Relaxed structures from a DFT study of EtSH adsorbed on a free monolayer of h-BN

They can include metastable forms and reference structures, such as a clean host or a free molecule. Learned potentials proposed many of the starting structures, and made any amorphous part.

A slab (B25C2H6N25S), relaxed in r2SCAN+rVV10 with the first atom held:
59
Lattice="12.5026 0 0 -6.2513 10.8276 0 0 0 21" pbc="T T F"
B 0 1.444 5.028
N 1.251 0.723 5.018
N 3.751 0.722 5.032
N 6.252 0.722 5.046
N 11.253 0.722 5.036
B 2.499 1.445 5.024
B 5.002 1.445 5.042
B 10.003 1.444 5.046
N 0 2.888 5.034
N 2.501 2.888 5.037
N 10.003 2.888 5.046
B -1.25 3.609 5.042
B 1.25 3.61 5.04
B 3.751 3.61 5.048
N -1.25 5.053 5.044
N 1.251 5.053 5.048
N 8.752 5.053 5.047
B -2.5 5.774 5.041
B 0 5.775 5.046
B 7.502 5.776 5.047
N -2.5 7.219 5.029
N 0 7.219 5.044
N 7.502 7.219 5.036
B -3.752 7.941 5.021
B -1.249 7.94 5.028
B 6.252 7.942 5.042
N -3.75 9.384 5.005
N -1.25 9.384 5.019
N 6.252 9.384 5.032
B -5.001 10.105 5.025
B -2.501 10.105 5.013
B 0.001 10.106 5.038
B 5.002 10.106 5.042
N 8.752 0.722 5.052
B 7.503 1.444 5.053
N 5.002 2.888 5.05
N 7.502 2.888 5.054
B 6.252 3.61 5.054
B 8.752 3.609 5.051
N 3.751 5.053 5.054
N 6.252 5.053 5.054
B 2.501 5.775 5.053
B 5.002 5.776 5.055
N 2.501 7.219 5.056
N 5.002 7.219 5.053
B 1.251 7.94 5.05
B 3.752 7.941 5.055
N 1.251 9.384 5.05
N 3.751 9.384 5.052
B 2.502 10.106 5.053
H -2.609 8.658 7.539
H 2.736 0.358 7.615
H -0.997 10.605 7.775
H -0.342 9.114 8.459
C -2.497 9.212 8.472
C -1.13 9.865 8.567
S -3.884 10.385 8.63
H -2.652 8.505 9.288
H -1.003 10.37 9.525

A slab (B25C2H6N25S), relaxed in r2SCAN+rVV10 with the first atom held:
59
Lattice="12.5026 0 0 -6.2513 10.8276 0 0 0 21" pbc="T T F"
B 0 1.444 5.028
N 1.249 0.723 5.024
N 11.251 0.722 5.047
B 2.5 1.443 5.042
N -0.001 2.888 5.035
B 1.249 3.61 5.048
N 3.749 0.722 5.059
N 6.25 0.722 5.077
N 8.75 0.722 5.07
B 4.999 1.444 5.071
B 7.499 1.444 5.076
B 10 1.444 5.058
N 2.499 2.888 5.051
N 4.999 2.888 5.074
N 7.5 2.888 5.079
N 10.001 2.887 5.062
B -1.252 3.61 5.057
B 3.75 3.61 5.068
B 6.25 3.61 5.08
B 8.75 3.61 5.076
N -1.252 5.053 5.074
N 1.249 5.053 5.067
N 3.749 5.053 5.075
N 6.25 5.053 5.082
N 8.75 5.053 5.081
B -2.502 5.776 5.08
B -0.002 5.776 5.074
B 2.499 5.775 5.074
B 5 5.775 5.08
B 7.5 5.775 5.082
N -2.502 7.219 5.081
N -0.002 7.219 5.081
N 2.499 7.219 5.079
N 5 7.219 5.077
N 7.5 7.219 5.078
B -3.752 7.941 5.075
B -1.252 7.941 5.081
B 1.249 7.941 5.08
B 3.749 7.94 5.075
B 6.25 7.94 5.072
N -3.752 9.384 5.059
N -1.252 9.384 5.078
N 1.249 9.384 5.079
N 3.749 9.384 5.066
N 6.25 9.384 5.057
B -5.001 10.106 5.051
B -2.503 10.106 5.067
B -0.002 10.106 5.079
B 2.498 10.106 5.072
B 4.999 10.105 5.052
H 1.252 2.08 7.552
H 6.112 10.609 7.634
H 11.224 2.109 7.725
H -0.552 3.568 8.405
C 0.728 1.834 8.477
C -0.641 2.485 8.528
S 0.687 0.022 8.667
H 1.355 2.174 9.304
H -1.138 2.28 9.476

A slab (B25C2H6N25S), relaxed in r2SCAN+rVV10 with the first atom held:
59
Lattice="12.5026 0 0 -6.2513 10.8276 0 0 0 21" pbc="T T F"
B 0 1.444 5.028
N 1.25 0.721 5.019
N 3.75 0.721 5.038
N 11.252 0.721 5.035
B 2.5 1.444 5.035
B 5.001 1.444 5.05
B 10.001 1.444 5.046
N 0 2.887 5.045
N 2.5 2.887 5.05
N 6.251 5.053 5.048
N 8.751 5.053 5.048
B 5.001 5.775 5.049
B 7.501 5.775 5.039
N -2.501 7.218 5.046
N 5.001 7.218 5.038
N 7.501 7.217 5.018
B -3.753 7.939 5.031
B 3.751 7.939 5.047
B 6.252 7.938 5.027
N -3.751 9.384 5.016
N -1.251 9.383 5.045
N 3.75 9.383 5.04
N 6.251 9.384 5.013
B -5.001 10.104 5.012
B -2.501 10.104 5.031
B 2.5 10.105 5.05
B 5 10.104 5.026
N 6.251 0.721 5.053
N 8.752 0.721 5.051
B 7.501 1.444 5.054
N 5.001 2.887 5.055
N 7.501 2.887 5.055
N 10.002 2.887 5.052
B -1.251 3.609 5.051
B 1.25 3.609 5.051
B 3.751 3.609 5.054
B 6.251 3.61 5.054
B 8.751 3.61 5.053
N -1.251 5.053 5.056
N 1.25 5.052 5.059
N 3.75 5.053 5.056
B -2.502 5.775 5.051
B -0.001 5.775 5.058
B 2.501 5.775 5.058
N 0 7.218 5.058
N 2.5 7.218 5.056
B -1.251 7.939 5.05
B 1.25 7.94 5.057
N 1.25 9.383 5.055
B 0 10.105 5.052
H -0.017 0.081 7.53
H -3.751 10.775 7.678
S 6.663 8.771 8.377
C -5.763 10.591 8.444
C 1.898 0.319 8.507
H 1.88 1.411 8.459
H 12.383 0.109 9.281
H 2.392 0.029 9.436
H 7.171 8.548 9.601

A slab (B25C2H6N25S), relaxed in r2SCAN+rVV10 with the first atom held:
59
Lattice="12.5026 0 0 -6.2513 10.8276 0 0 0 21" pbc="T T F"
B 0 1.444 5.028
N 1.251 0.721 5.024
N 3.751 0.721 5.038
N 11.253 0.722 5.036
B 2.501 1.444 5.029
B 5.002 1.443 5.049
B 10.002 1.444 5.046
N 0 2.887 5.032
N 2.501 2.887 5.04
N 10.002 2.887 5.05
B -1.25 3.609 5.043
B 1.25 3.609 5.039
N -1.25 5.052 5.047
N 1.251 5.052 5.048
B -2.501 5.775 5.046
B 0 5.774 5.048
N -2.5 7.218 5.036
N 0 7.218 5.047
N 7.502 7.218 5.038
B -3.751 7.94 5.027
B -1.25 7.939 5.039
B 6.253 7.939 5.044
N -3.75 9.383 4.999
N -1.25 9.383 5.034
N 3.751 9.383 5.048
N 6.252 9.384 5.033
B -5 10.103 5.02
B -2.501 10.103 5.019
B 0 10.105 5.046
B 5.002 10.104 5.037
N 6.252 0.721 5.051
N 8.752 0.721 5.052
B 7.502 1.444 5.054
N 5.001 2.887 5.055
N 7.502 2.887 5.057
B 3.752 3.609 5.051
B 6.252 3.609 5.058
B 8.752 3.609 5.054
N 3.751 5.052 5.056
N 6.252 5.052 5.057
N 8.752 5.052 5.051
B 2.501 5.774 5.054
B 5.002 5.775 5.057
B 7.502 5.775 5.051
N 2.501 7.218 5.055
N 5.002 7.218 5.053
B 1.251 7.94 5.051
B 3.752 7.939 5.053
N 1.251 9.383 5.051
B 2.501 10.105 5.051
H 2.655 0.021 7.613
H -0.045 0.158 7.564
H 1.372 2.253 7.723
H -0.224 2.48 8.447
C 0.475 0.439 8.48
C 0.72 1.935 8.539
S -4.258 10.269 8.63
H 12.359 0.11 9.317
H 1.196 2.216 9.479
